Relaxed structures from a DFT study of In on P's site at the P core of the perfect 60° dislocation in InP (F-43m)

They can include metastable forms and reference structures, such as a clean host or a free molecule. Learned potentials proposed many of the starting structures, and made any amorphous part.

The defect in the perfect supercell (In289P287, charge +3, net moment 1 μB), relaxed in r2SCAN:
576
Lattice="21.7031 -20.4618 0 21.7031 20.4618 0 0 0 16.707" pbc="T T T"
P 21.703 -17.899 0.002
In 24.121 -17.048 0.001
P 16.88 -14.485 0.001
P 24.112 -14.492 0
In 19.294 -13.634 0.002
In 26.524 -13.644 0.002
P 12.058 -11.08 0
P 19.291 -11.08 0
P 26.52 -11.084 0
In 14.469 -10.226 0
In 21.701 -10.229 0
In 28.926 -10.239 0.009
P 14.468 -7.671 0
P 21.701 -7.672 -0.001
P 28.929 -7.675 -0.001
In 9.649 -6.819 0
In 16.879 -6.819 0
In 24.107 -6.82 -0.001
In 31.332 -6.841 0.039
P 9.646 -4.262 0
P 16.878 -4.262 -0.001
In 4.833 -3.409 0
In 12.058 -3.411 0
In 19.287 -3.41 -0.001
P 4.823 -0.853 0.001
P 12.056 -0.853 0
P 19.289 -0.853 -0.001
P 40.998 -0.848 0.007
In 0.02 0.011 0.003
In 7.238 -0.002 0
In 14.467 -0.005 -0.001
In 28.913 0.018 0.002
In 36.186 0.03 0.043
P 7.232 2.557 0
P 14.468 2.556 0
P 21.701 2.557 -0.001
P 36.173 2.572 0.001
In 9.645 3.4 0
In 16.88 3.399 -0.001
In 24.109 3.412 -0.001
In 38.589 3.427 0.01
P 9.641 5.965 0.001
P 16.883 5.963 0.001
P 24.115 5.968 0
In 12.053 6.795 0.002
In 19.298 6.807 0.002
In 26.524 6.824 -0.001
In 33.76 6.83 0
P 12.053 9.372 0.006
P 19.301 9.37 0.005
P 26.528 9.379 0.001
In 14.48 10.149 0.023
In 21.716 10.222 0.001
In 28.94 10.234 0
P 21.714 12.783 0.006
P 28.94 12.79 0.001
In 16.933 13.601 0.002
In 24.13 13.639 0.003
P 24.119 16.197 0.002
In 19.37 17.066 0.026
P 38.621 -4.288 0.067
P 14.505 12.755 0.064
In 33.636 -3.303 0.35
In 20.507 -17.04 2.093
P 20.498 -14.488 2.089
P 27.727 -14.497 2.089
In 15.677 -13.63 2.091
In 22.91 -13.638 2.09
P 15.675 -11.078 2.088
P 22.906 -11.082 2.088
P 30.135 -11.091 2.091
In 10.853 -10.226 2.088
In 18.086 -10.226 2.089
In 25.314 -10.234 2.09
P 10.853 -7.671 2.088
P 18.085 -7.671 2.088
P 25.314 -7.675 2.087
P 32.544 -7.692 2.106
In 34.941 -6.856 2.136
In 13.264 -6.819 2.088
In 20.494 -6.819 2.087
In 27.719 -6.828 2.093
P 6.03 -4.263 2.089
P 13.262 -4.262 2.088
P 20.494 -4.262 2.087
P 27.717 -4.269 2.081
In 8.444 -3.411 2.089
In 15.672 -3.411 2.088
In 22.9 -3.408 2.085
In 30.105 -3.395 2.118
In 37.402 -3.374 2.141
P 1.209 -0.851 2.092
P 8.439 -0.853 2.088
P 15.672 -0.853 2.088
P 22.904 -0.852 2.086
P 30.136 -0.846 2.082
P 37.391 -0.836 2.108
In 3.626 0.003 2.09
In 10.851 -0.005 2.088
In 18.082 -0.004 2.087
In 25.307 0.006 2.086
In 32.526 0.039 2.124
In 39.812 0.021 2.103
P 3.616 2.558 2.089
P 10.849 2.555 2.089
P 18.085 2.556 2.088
P 25.317 2.56 2.087
P 32.555 2.581 2.084
P 39.794 2.568 2.092
In 6.029 3.407 2.09
In 13.261 3.398 2.088
In 20.496 3.406 2.088
In 27.722 3.42 2.087
In 34.97 3.43 2.095
P 13.262 5.963 2.09
P 20.5 5.964 2.09
P 27.731 5.973 2.087
P 34.968 5.978 2.088
In 8.433 6.808 2.092
In 15.677 6.792 2.093
In 22.911 6.818 2.089
In 30.14 6.828 2.086
P 15.691 9.361 2.112
P 22.913 9.376 2.091
P 30.145 9.382 2.088
In 10.84 10.202 2.102
In 18.104 10.214 2.095
In 25.326 10.23 2.089
P 18.1 12.778 2.105
P 25.325 12.787 2.091
In 20.519 13.629 2.096
In 27.739 13.642 2.09
P 20.519 16.189 2.114
In 22.936 17.057 2.094
P 35.003 -4.289 2.193
P 21.706 -17.9 4.178
In 24.119 -17.048 4.178
P 16.882 -14.486 4.177
P 24.113 -14.493 4.177
In 19.294 -13.633 4.178
In 26.523 -13.645 4.178
P 12.059 -11.078 4.176
P 19.291 -11.08 4.177
P 26.521 -11.086 4.177
In 14.47 -10.225 4.177
In 21.701 -10.229 4.177
In 28.927 -10.24 4.181
P 14.469 -7.67 4.177
P 21.7 -7.672 4.175
P 28.928 -7.679 4.178
In 9.649 -6.819 4.177
In 16.879 -6.818 4.176
In 24.106 -6.822 4.176
In 31.329 -6.829 4.192
P 9.645 -4.263 4.177
P 16.878 -4.261 4.176
P 24.108 -4.264 4.172
P 31.342 -4.267 4.177
P 38.604 -4.269 4.196
In 4.834 -3.409 4.179
In 12.057 -3.412 4.177
In 19.287 -3.41 4.175
In 26.509 -3.404 4.177
In 33.733 -3.39 4.247
P 4.824 -0.853 4.178
P 12.055 -0.854 4.177
P 19.288 -0.852 4.176
P 26.52 -0.851 4.172
P 33.762 -0.842 4.179
P 41.004 -0.849 4.183
In 0.014 0.009 4.182
In 7.237 -0.002 4.177
In 14.466 -0.005 4.176
In 21.696 0 4.175
In 28.92 0.012 4.179
In 36.173 0.024 4.194
P 7.232 2.556 4.177
P 14.467 2.555 4.176
P 21.701 2.557 4.176
P 28.935 2.563 4.172
P 36.175 2.57 4.179
In 9.644 3.402 4.178
In 16.879 3.399 4.177
In 24.109 3.412 4.175
In 31.338 3.428 4.18
In 38.589 3.425 4.181
P 9.643 5.963 4.177
P 16.884 5.961 4.182
P 24.115 5.968 4.177
P 31.35 5.978 4.174
In 12.053 6.803 4.18
In 19.296 6.811 4.179
In 26.524 6.824 4.176
In 33.761 6.832 4.177
P 12.057 9.367 4.182
P 19.3 9.372 4.184
P 26.528 9.38 4.178
In 14.467 10.208 4.19
In 21.713 10.224 4.18
In 28.939 10.234 4.176
P 14.481 12.772 4.192
P 21.712 12.783 4.185
P 28.94 12.79 4.178
In 16.891 13.634 4.188
In 24.126 13.639 4.18
P 24.122 16.197 4.183
In 19.312 17.061 4.193
In 20.504 -17.042 6.266
P 20.497 -14.489 6.265
P 27.729 -14.496 6.265
In 15.677 -13.63 6.265
In 22.909 -13.639 6.265
P 15.675 -11.077 6.265
P 22.905 -11.083 6.265
P 30.138 -11.09 6.265
In 10.854 -10.226 6.265
In 18.086 -10.226 6.265
In 25.313 -10.234 6.264
P 10.853 -7.671 6.266
P 18.085 -7.67 6.265
P 25.312 -7.676 6.264
P 32.553 -7.682 6.265
In 13.264 -6.818 6.265
In 20.494 -6.819 6.264
In 27.715 -6.825 6.263
In 34.96 -6.839 6.269
P 6.03 -4.264 6.268
P 13.262 -4.262 6.265
P 20.493 -4.262 6.263
P 27.718 -4.266 6.26
P 34.989 -4.279 6.267
In 8.443 -3.411 6.266
In 15.673 -3.411 6.265
In 22.899 -3.408 6.261
In 30.114 -3.402 6.258
In 37.392 -3.397 6.272
P 1.212 -0.851 6.267
P 8.439 -0.854 6.266
P 15.672 -0.853 6.265
P 22.904 -0.853 6.262
P 30.138 -0.848 6.259
P 37.385 -0.847 6.266
In 3.626 0.003 6.266
In 10.851 -0.005 6.265
In 18.082 -0.004 6.265
In 25.309 0.005 6.261
In 32.537 0.026 6.261
In 39.8 0.015 6.267
P 3.618 2.558 6.266
P 10.849 2.554 6.265
P 18.085 2.556 6.266
P 25.318 2.56 6.262
P 32.554 2.573 6.261
P 39.793 2.565 6.266
In 6.03 3.407 6.265
In 13.261 3.399 6.265
In 20.496 3.406 6.265
In 27.723 3.418 6.261
In 34.965 3.43 6.265
P 13.263 5.96 6.266
P 20.5 5.965 6.267
P 27.732 5.972 6.263
P 34.968 5.979 6.265
In 8.435 6.81 6.265
In 15.674 6.804 6.267
In 22.911 6.817 6.266
In 30.14 6.83 6.263
P 15.682 9.367 6.269
P 22.914 9.375 6.268
P 30.145 9.383 6.264
In 10.841 10.216 6.265
In 18.093 10.221 6.268
In 25.326 10.23 6.266
P 18.094 12.783 6.271
P 25.325 12.788 6.268
In 20.509 13.638 6.269
In 27.738 13.641 6.267
P 20.51 16.196 6.272
In 22.924 17.056 6.269
In 28.927 -10.24 8.348
P 28.927 -7.679 8.349
In 31.327 -6.826 8.336
P 24.102 -4.265 8.35
P 31.336 -4.265 8.339
In 26.5 -3.404 8.34
In 33.729 -3.388 8.287
P 26.517 -0.85 8.349
P 33.758 -0.84 8.341
In 28.917 0.014 8.34
In 36.169 0.024 8.337
P 28.933 2.565 8.349
In 31.336 3.432 8.342
In 38.588 3.425 8.35
P 12.056 9.368 8.349
In 14.465 10.212 8.347
In 19.307 17.061 8.349
P 21.705 -17.9 8.353
In 24.119 -17.049 8.353
P 16.881 -14.486 8.353
P 24.113 -14.493 8.353
In 19.294 -13.634 8.352
In 26.523 -13.645 8.352
P 12.059 -11.077 8.354
P 19.29 -11.08 8.353
P 26.52 -11.086 8.352
In 14.47 -10.224 8.353
In 21.7 -10.229 8.352
P 14.469 -7.67 8.354
P 21.699 -7.673 8.353
In 9.649 -6.819 8.354
In 16.88 -6.818 8.353
In 24.105 -6.822 8.351
P 9.646 -4.263 8.355
P 16.879 -4.261 8.353
P 38.598 -4.267 8.352
In 4.83 -3.409 8.356
In 12.058 -3.411 8.354
In 19.288 -3.41 8.353
P 4.823 -0.853 8.355
P 12.056 -0.853 8.354
P 19.289 -0.853 8.352
P 41.003 -0.848 8.351
In 0.013 0.009 8.351
In 7.237 -0.002 8.354
In 14.467 -0.005 8.354
In 21.697 -0.001 8.351
P 7.232 2.555 8.354
P 14.468 2.555 8.354
P 21.703 2.556 8.352
P 36.173 2.57 8.35
In 9.644 3.402 8.353
In 16.879 3.401 8.354
In 24.111 3.411 8.351
P 9.643 5.963 8.353
P 16.884 5.963 8.353
P 24.116 5.967 8.353
P 31.349 5.981 8.352
In 12.053 6.804 8.35
In 19.296 6.812 8.355
In 26.526 6.823 8.352
In 33.761 6.832 8.352
P 19.298 9.374 8.354
P 26.529 9.379 8.354
In 21.712 10.225 8.355
In 28.94 10.233 8.354
P 14.478 12.775 8.35
P 21.71 12.784 8.355
P 28.941 12.789 8.354
In 16.888 13.636 8.352
In 24.125 13.639 8.356
P 24.118 16.197 8.356
P 34.985 -4.277 10.344
In 20.506 -17.041 10.439
P 20.497 -14.489 10.441
P 27.727 -14.497 10.441
In 15.677 -13.63 10.44
In 22.91 -13.639 10.441
P 15.675 -11.078 10.442
P 22.905 -11.083 10.441
P 30.135 -11.091 10.438
In 10.853 -10.226 10.442
In 18.086 -10.226 10.441
In 25.313 -10.235 10.439
P 10.853 -7.671 10.443
P 18.085 -7.671 10.442
P 25.312 -7.676 10.441
P 32.542 -7.689 10.423
In 13.264 -6.818 10.442
In 20.494 -6.819 10.441
In 27.716 -6.827 10.433
In 34.935 -6.841 10.403
P 6.031 -4.264 10.444
P 13.263 -4.262 10.442
P 20.494 -4.263 10.441
P 27.701 -4.269 10.433
In 8.444 -3.411 10.443
In 15.673 -3.411 10.442
In 22.9 -3.409 10.441
In 30.086 -3.393 10.39
In 37.384 -3.375 10.405
P 1.207 -0.852 10.442
P 8.439 -0.853 10.443
P 15.673 -0.853 10.442
P 22.904 -0.853 10.44
P 30.131 -0.844 10.433
P 37.388 -0.835 10.424
In 3.625 0.002 10.443
In 10.852 -0.005 10.442
In 18.083 -0.004 10.441
In 25.307 0.005 10.437
In 32.52 0.047 10.393
In 39.808 0.021 10.43
P 3.616 2.558 10.442
P 10.85 2.556 10.442
P 18.086 2.556 10.442
P 25.318 2.559 10.44
P 32.551 2.588 10.435
P 39.793 2.568 10.439
In 6.029 3.406 10.441
In 13.261 3.399 10.442
In 20.497 3.405 10.441
In 27.723 3.42 10.437
In 34.968 3.429 10.434
P 13.262 5.964 10.44
P 20.501 5.964 10.441
P 27.732 5.972 10.441
P 34.968 5.978 10.442
In 8.433 6.808 10.438
In 15.676 6.797 10.442
In 22.912 6.817 10.441
In 30.14 6.828 10.442
P 15.687 9.368 10.428
P 22.914 9.375 10.442
P 30.145 9.382 10.443
In 10.839 10.206 10.428
In 18.102 10.218 10.442
In 25.327 10.229 10.442
P 18.095 12.783 10.438
P 25.326 12.787 10.442
In 20.515 13.631 10.443
In 27.739 13.641 10.442
P 20.505 16.19 10.433
In 22.927 17.057 10.445
In 33.618 -3.31 12.216
P 21.702 -17.901 12.529
In 24.12 -17.049 12.53
P 16.88 -14.486 12.53
P 24.112 -14.493 12.53
In 19.294 -13.634 12.528
In 26.523 -13.645 12.528
P 12.058 -11.079 12.531
P 19.29 -11.08 12.53
P 26.519 -11.086 12.529
In 14.469 -10.226 12.53
In 21.701 -10.229 12.53
In 28.925 -10.24 12.52
P 14.469 -7.671 12.531
P 21.7 -7.673 12.53
P 28.927 -7.677 12.528
In 9.649 -6.819 12.531
In 16.879 -6.819 12.53
In 24.107 -6.821 12.529
In 31.327 -6.833 12.485
P 9.646 -4.262 12.531
P 16.878 -4.262 12.53
P 24.109 -4.264 12.53
P 31.295 -4.267 12.502
P 38.587 -4.282 12.496
In 4.832 -3.409 12.532
In 12.058 -3.411 12.53
In 19.287 -3.41 12.53
In 26.51 -3.404 12.528
P 4.823 -0.853 12.531
P 12.056 -0.853 12.53
P 19.289 -0.853 12.529
P 26.516 -0.85 12.527
P 33.748 -0.801 12.506
P 40.994 -0.848 12.526
In 0.018 0.009 12.53
In 7.238 -0.002 12.531
In 14.467 -0.005 12.53
In 21.697 0 12.528
In 28.913 0.017 12.516
In 36.175 0.027 12.485
P 7.232 2.557 12.53
P 14.468 2.556 12.53
P 21.702 2.557 12.529
P 28.933 2.566 12.527
P 36.172 2.57 12.529
In 9.645 3.401 12.53
In 16.88 3.399 12.53
In 24.11 3.412 12.528
In 31.337 3.425 12.529
In 38.588 3.426 12.521
P 9.641 5.965 12.528
P 16.884 5.963 12.53
P 24.116 5.968 12.53
P 31.349 5.975 12.531
In 12.054 6.796 12.528
In 19.299 6.808 12.529
In 26.525 6.824 12.529
In 33.76 6.83 12.53
P 12.053 9.373 12.524
P 19.301 9.37 12.529
P 26.529 9.379 12.531
In 14.476 10.161 12.517
In 21.716 10.222 12.532
In 28.94 10.234 12.53
P 14.492 12.775 12.487
P 21.714 12.783 12.53
P 28.94 12.79 12.531
In 16.925 13.607 12.541
In 24.13 13.638 12.531
P 24.118 16.196 12.532
In 19.348 17.065 12.521
In 20.511 -17.042 14.619
P 20.495 -14.489 14.619
P 27.727 -14.494 14.618
In 15.675 -13.632 14.619
In 22.91 -13.639 14.619
P 15.674 -11.08 14.619
P 22.906 -11.083 14.618
P 30.124 -11.087 14.618
In 10.853 -10.226 14.619
In 18.085 -10.227 14.618
In 25.315 -10.233 14.618
P 10.853 -7.671 14.619
P 18.084 -7.672 14.618
P 25.317 -7.674 14.617
P 32.512 -7.676 14.616
In 34.985 -7.255 14.639
In 13.264 -6.819 14.619
In 20.493 -6.82 14.618
In 27.72 -6.822 14.616
P 6.031 -4.263 14.62
P 13.262 -4.262 14.619
P 20.494 -4.263 14.618
P 27.729 -4.264 14.616
In 34.882 -4.241 14.597
In 8.444 -3.411 14.619
In 15.673 -3.411 14.618
In 22.9 -3.409 14.617
In 30.116 -3.378 14.605
In 37.784 -3.276 14.649
P 1.207 -0.852 14.62
P 8.439 -0.853 14.619
P 15.673 -0.853 14.618
P 22.904 -0.852 14.617
P 30.122 -0.837 14.613
P 37.362 -0.806 14.618
In 3.627 0.003 14.619
In 10.852 -0.005 14.618
In 18.083 -0.004 14.618
In 25.307 0.007 14.615
In 32.514 0.018 14.606
In 39.84 0.037 14.62
P 3.616 2.559 14.619
P 10.85 2.556 14.618
P 18.086 2.556 14.618
P 25.316 2.56 14.617
P 32.554 2.564 14.616
P 39.785 2.578 14.619
In 6.031 3.407 14.619
In 13.262 3.398 14.618
In 20.497 3.406 14.618
In 27.721 3.419 14.616
In 34.964 3.424 14.617
P 13.262 5.965 14.618
P 20.5 5.965 14.619
P 27.731 5.972 14.618
P 34.966 5.973 14.618
In 8.437 6.803 14.618
In 15.677 6.796 14.619
In 22.912 6.816 14.618
In 30.14 6.829 14.618
P 15.682 9.372 14.62
P 22.915 9.375 14.62
P 30.145 9.382 14.619
In 10.835 10.168 14.618
In 18.106 10.201 14.621
In 25.327 10.23 14.619
P 18.113 12.769 14.622
P 25.325 12.787 14.62
In 20.531 13.632 14.622
In 27.739 13.642 14.62
P 20.502 16.194 14.622
In 22.93 17.056 14.62
P 24.11 -4.263 16.704
P 31.329 -4.271 16.698
In 26.511 -3.403 16.701
P 26.517 -0.85 16.704
P 33.76 -0.81 16.705
In 21.697 0 16.705
P 28.932 2.566 16.705
In 31.337 3.424 16.702
P 31.349 5.975 16.705
